Relaxed surfaces of ZrSc3Se4 (Pm-3m)

Miller indices refer to the conventional cell with roughly a = 5.5 Å. A slab's termination, or an adsorbate's site, needn't be the most stable one. Unless it was free, the lattice is the bulk crystal's, which may come from another functional.

A (100) slab (9 Sc, 12 Se and 3 Zr atoms), relaxed in r2SCAN with the first 8 atoms held:
24
Lattice="5.4646 0 0 0 5.4646 0 0 0 28.6616" pbc="T T F"
Zr 0 0 12.965
Se 2.732 0 12.965
Se 0 2.732 12.965
Sc 2.732 2.732 12.965
Se 0 0 15.697
Sc 2.732 0 15.697
Sc 0 2.732 15.697
Se 2.732 2.732 15.697
Se 2.732 0 6.795
Se 0 2.732 6.795
Sc 2.732 2.732 7.483
Zr 0 0 7.564
Sc 2.732 0 9.547
Sc 0 2.732 9.547
Se 0 0 10.233
Se 2.732 2.732 10.194
Se 2.732 0 18.38
Se 0 2.732 18.38
Sc 2.732 2.732 18.63
Zr 0 0 18.871
Sc 2.732 0 20.985
Sc 0 2.732 20.985
Se 2.732 2.732 21.442
Se 0 0 21.631
